Relaxed structures: Fd-3m LaRh2(100) on R-3m RbLaO2(10-14)

2 cells of LaRh2(100) on 2 of RbLaO2(10-14), with [010] along [1-210]; the film is strained by +2.1% and −2.4% in the plane and +0.5% along its normal. The learned potential PET-MAD placed the film on the substrate, for up to three pairs of terminations. DFT then relaxed up to 6 Å on each side of the interface, with the rest of the substrate held and the rest of the film rigid, and the same atoms of each slab alone.

The interface (28 La, 28 O, 14 Rb and 28 Rh atoms), relaxed in r2SCAN+rVV10:
98
Lattice="7.4447 0 0 0 7.7844 0 0 0 44.8" pbc="T T F"
Rb 0.004 4.903 6.883
Rb 3.726 4.903 6.883
O 1.86 7.276 7.085
O 5.582 7.276 7.085
La 3.721 0.943 7.201
La 7.443 0.943 7.201
O 1.861 2.611 7.383
O 5.583 2.611 7.383
O 0.003 1.218 9.525
O 3.725 1.218 9.525
La 1.858 2.841 9.752
La 5.581 2.841 9.752
Rb 1.865 6.656 9.82
Rb 5.587 6.656 9.82
O 0 4.396 10.03
O 3.722 4.396 10.03
O 1.861 2.97 12.243
O 5.583 2.97 12.243
Rb 0 0.664 12.481
Rb 3.722 0.664 12.481
La 0 4.557 12.481
La 3.722 4.557 12.481
O 1.861 6.144 12.719
O 5.583 6.144 12.719
O 0 4.75 14.931
O 3.722 4.75 14.931
Rb 1.861 2.445 15.169
Rb 5.583 2.445 15.169
La 1.861 6.337 15.169
La 5.583 6.337 15.169
O 0 0.139 15.406
O 3.722 0.139 15.406
O 1.861 6.53 17.618
O 5.583 6.53 17.618
La 0 0.332 17.856
La 3.722 0.332 17.856
Rb 0 4.224 17.856
Rb 3.722 4.224 17.856
O 1.861 1.919 18.094
O 5.583 1.919 18.094
O 3.752 0.536 20.297
O 7.41 0.519 20.282
Rb 5.545 5.933 20.449
La 1.845 2.094 20.538
La 5.591 2.101 20.562
Rb 1.917 6.01 20.598
O 0.001 3.721 20.825
O 3.712 3.614 20.857
O 1.709 2.173 22.905
O 5.44 5.315 23.051
Rb 7.333 7.654 23.144
Rb 3.866 0.019 23.174
O 5.654 2.268 23.215
La 0.014 3.99 23.223
La 3.691 3.757 23.31
O 1.933 5.496 23.485
Rh 1.639 1.819 25.003
Rh 5.374 5.54 25.136
La 2.317 6.245 25.703
La 6.175 2.201 25.758
Rh 3.427 1.51 26.867
Rh 1.691 3.531 26.876
Rh 7.222 5.433 26.909
Rh 5.432 7.407 26.884
La 4.424 4.429 27.754
La 0.741 0.548 27.89
Rh 7.254 3.479 28.715
Rh 3.531 7.376 28.72
Rh 5.371 1.579 28.762
Rh 1.678 5.446 28.779
La 2.631 2.546 29.745
La 6.306 6.401 29.735
Rh 7.286 1.575 30.66
Rh 5.427 3.516 30.668
Rh 3.564 5.467 30.66
Rh 1.705 7.408 30.668
La 4.497 0.599 31.624
La 0.774 4.491 31.624
Rh 1.701 1.573 32.579
Rh 3.568 3.52 32.585
Rh 5.423 5.465 32.579
Rh 7.291 7.412 32.585
La 6.301 2.606 33.546
La 2.578 6.498 33.546
Rh 3.566 1.584 34.52
Rh 1.713 3.483 34.535
Rh 7.288 5.476 34.52
Rh 5.436 7.375 34.535
La 0.696 0.722 35.457
La 4.418 4.614 35.457
Rh 5.454 1.562 36.314
Rh 1.731 5.454 36.314
Rh 7.211 3.588 36.359
Rh 3.489 7.48 36.359
La 2.695 2.609 37.635
La 6.417 6.501 37.635
Rh 4.995 3.538 37.937
Rh 1.273 7.43 37.937

The strained slab of Fd-3m LaRh2(100) alone (14 La and 28 Rh atoms), relaxed in r2SCAN+rVV10:
42
Lattice="7.4447 0 0 0 7.7844 0 0 0 25.92" pbc="T T F"
Rh 1.186 1.586 6.669
Rh 4.908 5.478 6.669
La 6.365 2.421 6.953
La 2.643 6.313 6.953
Rh 3.424 1.488 8.219
Rh 7.147 5.38 8.219
Rh 1.705 3.534 8.286
Rh 5.427 7.426 8.286
La 0.655 0.458 9.17
La 4.377 4.35 9.17
Rh 5.376 1.597 10.057
Rh 7.236 3.49 10.075
Rh 1.653 5.489 10.057
Rh 3.514 7.382 10.075
La 2.549 2.489 11.058
La 6.272 6.382 11.058
Rh 7.239 1.561 12
Rh 5.38 3.502 12.009
Rh 3.517 5.454 12
Rh 1.658 7.394 12.009
La 4.45 0.586 12.965
La 0.728 4.478 12.965
Rh 1.655 1.56 13.919
Rh 3.522 3.507 13.925
Rh 5.377 5.452 13.919
Rh 7.244 7.399 13.925
La 6.254 2.592 14.887
La 2.532 6.484 14.887
Rh 3.519 1.57 15.861
Rh 1.667 3.469 15.876
Rh 7.242 5.462 15.861
Rh 5.389 7.361 15.876
La 0.649 0.709 16.797
La 4.372 4.601 16.797
Rh 5.407 1.548 17.654
Rh 7.165 3.574 17.7
Rh 1.685 5.441 17.654
Rh 3.442 7.466 17.7
La 2.648 2.595 18.976
La 6.37 6.488 18.976
Rh 4.949 3.524 19.278
Rh 1.226 7.417 19.278

The interface (28 La, 28 O, 14 Rb and 28 Rh atoms), relaxed in r2SCAN+rVV10:
98
Lattice="7.4447 0 0 0 7.7844 0 0 0 44.8" pbc="T T F"
Rb 0.004 4.903 6.928
Rb 3.726 4.903 6.928
O 1.86 7.276 7.13
O 5.582 7.276 7.13
La 3.721 0.943 7.245
La 7.443 0.943 7.245
O 1.861 2.611 7.428
O 5.583 2.611 7.428
O 0.003 1.218 9.57
O 3.725 1.218 9.57
La 1.858 2.841 9.796
La 5.581 2.841 9.796
Rb 1.865 6.656 9.864
Rb 5.587 6.656 9.864
O 0 4.396 10.075
O 3.722 4.396 10.075
O 1.861 2.97 12.287
O 5.583 2.97 12.287
Rb 0 0.664 12.525
Rb 3.722 0.664 12.525
La 0 4.557 12.525
La 3.722 4.557 12.525
O 1.861 6.144 12.763
O 5.583 6.144 12.763
O 0 4.75 14.975
O 3.722 4.75 14.975
Rb 1.861 2.445 15.213
Rb 5.583 2.445 15.213
La 1.861 6.337 15.213
La 5.583 6.337 15.213
O 0 0.139 15.451
O 3.722 0.139 15.451
O 1.861 6.53 17.662
O 5.583 6.53 17.662
La 0 0.332 17.9
La 3.722 0.332 17.9
Rb 0 4.224 17.9
Rb 3.722 4.224 17.9
O 1.861 1.919 18.138
O 5.583 1.919 18.138
O 7.442 0.543 20.285
O 3.736 0.502 20.366
La 1.873 2.066 20.62
La 5.572 2.112 20.59
Rb 1.827 5.961 20.557
Rb 5.595 5.964 20.574
O 3.706 3.695 20.759
O 0.018 3.627 20.977
Rb 7.339 7.671 22.943
O 5.478 2.333 23.024
O 1.92 2.249 23.146
La 3.705 4.011 23.186
O 1.712 5.51 23.307
La 0.025 3.728 23.406
Rb 3.806 7.744 23.366
O 5.656 5.425 23.562
Rh 5.334 2.195 25.277
Rh 1.518 6.041 25.313
Rh 7.262 0.364 25.839
Rh 3.409 4.177 25.924
La 5.876 5.581 25.948
La 2.213 1.62 25.968
Rh 5.006 0.578 27.294
Rh 6.895 2.591 27.315
Rh 1.218 4.478 27.341
Rh 3.12 6.498 27.311
La 4.202 3.411 28.331
La 0.427 7.343 28.345
Rh 3.169 0.612 29.207
Rh 1.308 2.527 29.227
Rh 6.883 4.49 29.243
Rh 5.006 6.413 29.236
La 5.994 1.504 30.204
La 2.275 5.407 30.184
Rh 1.314 0.57 31.16
Rh 3.169 2.515 31.154
Rh 5.036 4.462 31.16
Rh 6.891 6.407 31.154
La 0.381 3.487 32.114
La 4.103 7.38 32.114
Rh 6.899 0.566 33.091
Rh 5.063 2.533 33.086
Rh 3.177 4.458 33.091
Rh 1.34 6.426 33.086
La 2.299 1.606 33.983
La 6.021 5.498 33.983
Rh 4.953 0.547 34.936
Rh 1.23 4.439 34.936
Rh 6.883 2.43 35.073
Rh 3.161 6.322 35.073
La 4.196 3.593 35.908
La 0.474 7.485 35.908
Rh 3.08 0.583 36.867
Rh 1.436 2.586 36.902
Rh 6.803 4.475 36.867
Rh 5.159 6.478 36.902
La 5.414 1.016 37.896
La 1.691 4.909 37.896

The strained slab of Fd-3m LaRh2(100) alone (14 La and 28 Rh atoms), relaxed in r2SCAN+rVV10:
42
Lattice="7.4447 0 0 0 7.7844 0 0 0 25.6" pbc="T T F"
Rh 7.03 0.664 6.701
Rh 4.892 2.434 6.703
Rh 3.308 4.557 6.7
Rh 1.171 6.328 6.703
La 2.238 1.549 6.955
La 5.957 5.443 6.956
Rh 5.023 0.503 8.396
Rh 6.893 2.587 8.405
Rh 1.301 4.395 8.395
Rh 3.171 6.479 8.406
La 4.102 3.495 9.303
La 0.379 7.387 9.303
Rh 3.158 0.623 10.236
Rh 1.33 2.479 10.236
Rh 6.88 4.515 10.236
Rh 5.052 6.371 10.236
La 5.961 1.545 11.207
La 2.239 5.438 11.207
Rh 1.309 0.574 12.197
Rh 3.165 2.519 12.191
Rh 5.032 4.466 12.197
Rh 6.887 6.411 12.191
La 0.377 3.491 13.152
La 4.099 7.383 13.152
Rh 6.895 0.57 14.128
Rh 5.058 2.537 14.124
Rh 3.172 4.462 14.128
Rh 1.336 6.429 14.124
La 2.294 1.61 15.021
La 6.017 5.502 15.021
Rh 4.948 0.55 15.974
Rh 1.226 4.443 15.974
Rh 6.879 2.434 16.11
Rh 3.156 6.326 16.11
La 4.192 3.597 16.945
La 0.469 7.489 16.945
Rh 3.076 0.587 17.904
Rh 1.432 2.59 17.94
Rh 6.798 4.479 17.904
Rh 5.154 6.482 17.94
La 5.409 1.02 18.933
La 1.687 4.912 18.933

The interface (28 La, 28 O, 14 Rb and 28 Rh atoms), relaxed in r2SCAN+rVV10:
98
Lattice="7.4447 0 0 0 7.7844 0 0 0 44.8" pbc="T T F"
Rb 0.004 4.903 6.87
Rb 3.726 4.903 6.87
O 1.86 7.276 7.072
O 5.582 7.276 7.072
La 3.721 0.943 7.187
La 7.443 0.943 7.187
O 1.861 2.611 7.37
O 5.583 2.611 7.37
O 0.003 1.218 9.512
O 3.725 1.218 9.512
La 1.858 2.841 9.738
La 5.581 2.841 9.738
Rb 1.865 6.656 9.806
Rb 5.587 6.656 9.806
O 0 4.396 10.017
O 3.722 4.396 10.017
O 1.861 2.97 12.229
O 5.583 2.97 12.229
Rb 0 0.664 12.467
Rb 3.722 0.664 12.467
La 0 4.557 12.467
La 3.722 4.557 12.467
O 1.861 6.144 12.705
O 5.583 6.144 12.705
O 0 4.75 14.917
O 3.722 4.75 14.917
Rb 1.861 2.445 15.155
Rb 5.583 2.445 15.155
La 1.861 6.337 15.155
La 5.583 6.337 15.155
O 0 0.139 15.393
O 3.722 0.139 15.393
O 1.861 6.53 17.605
O 5.583 6.53 17.605
La 0 0.332 17.843
La 3.722 0.332 17.843
Rb 0 4.224 17.843
Rb 3.722 4.224 17.843
O 1.861 1.919 18.081
O 5.583 1.919 18.081
O 3.753 0.52 20.285
O 7.438 0.526 20.289
Rb 5.618 5.955 20.383
La 1.884 2.133 20.531
La 5.592 2.074 20.531
Rb 1.848 6.031 20.566
O 7.429 3.63 20.807
O 3.792 3.708 20.759
O 1.959 2.475 22.798
O 5.704 5.321 22.911
La 3.817 4.054 23.146
La 0.031 3.856 23.238
Rb 7.329 7.702 23.221
Rb 3.563 0.1 23.349
O 5.554 2.263 23.317
O 1.852 5.511 23.555
La 5.539 1.903 25.751
La 1.722 5.839 25.872
Rh 0.503 2.543 26.737
Rh 5.875 4.396 26.726
Rh 2.178 0.554 26.81
Rh 4.275 6.432 26.827
La 3.171 3.413 27.772
La 6.864 7.358 27.836
Rh 4.17 0.648 28.633
Rh 0.434 4.538 28.599
Rh 6.088 2.559 28.706
Rh 2.374 6.447 28.748
La 1.352 1.533 29.673
La 5.066 5.401 29.666
Rh 6.017 0.582 30.573
Rh 4.167 2.542 30.573
Rh 2.281 4.457 30.565
Rh 0.433 6.421 30.574
La 6.956 3.506 31.533
La 3.233 7.398 31.533
Rh 0.438 0.587 32.487
Rh 2.305 2.534 32.493
Rh 4.16 4.479 32.487
Rh 6.027 6.426 32.493
La 5.091 1.562 33.502
La 1.369 5.455 33.502
Rh 2.288 0.607 34.424
Rh 0.454 2.5 34.432
Rh 6.011 4.499 34.424
Rh 4.177 6.392 34.432
La 3.225 3.502 35.419
La 6.947 7.394 35.419
Rh 4.132 0.538 36.306
Rh 6.048 2.578 36.304
Rh 0.409 4.43 36.306
Rh 2.326 6.47 36.304
La 1.362 1.557 37.646
La 5.085 5.449 37.646
Rh 6.087 0.605 38.019
Rh 4.104 2.502 38.024
Rh 2.365 4.497 38.019
Rh 0.382 6.394 38.024

The strained slab of Fd-3m LaRh2(100) alone (14 La and 28 Rh atoms), relaxed in r2SCAN+rVV10:
42
Lattice="7.4447 0 0 0 7.7844 0 0 0 25.6" pbc="T T F"
La 4.542 0.983 6.583
La 0.82 4.875 6.583
Rh 2.262 0.636 7.714
Rh 0.58 2.612 7.674
Rh 5.985 4.528 7.714
Rh 4.302 6.504 7.674
La 3.34 3.565 8.692
La 7.062 7.457 8.692
Rh 6.07 2.511 9.542
Rh 2.347 6.403 9.542
Rh 4.169 0.605 9.608
Rh 0.447 4.497 9.608
La 1.428 1.613 10.587
La 5.151 5.505 10.587
Rh 6.076 0.606 11.476
Rh 4.215 2.558 11.479
Rh 2.354 4.498 11.476
Rh 0.493 6.45 11.479
La 7.003 3.531 12.445
La 3.281 7.423 12.445
Rh 0.485 0.613 13.4
Rh 2.353 2.56 13.406
Rh 4.208 4.505 13.4
Rh 6.075 6.452 13.406
La 5.139 1.588 14.414
La 1.416 5.48 14.414
Rh 2.336 0.632 15.336
Rh 0.502 2.526 15.345
Rh 6.059 4.524 15.336
Rh 4.225 6.418 15.345
La 3.272 3.527 16.331
La 6.995 7.419 16.331
Rh 4.179 0.563 17.219
Rh 6.096 2.604 17.216
Rh 0.457 4.456 17.219
Rh 2.373 6.496 17.216
La 1.41 1.583 18.558
La 5.132 5.475 18.558
Rh 6.135 0.631 18.931
Rh 4.152 2.527 18.936
Rh 2.413 4.523 18.931
Rh 0.43 6.42 18.936
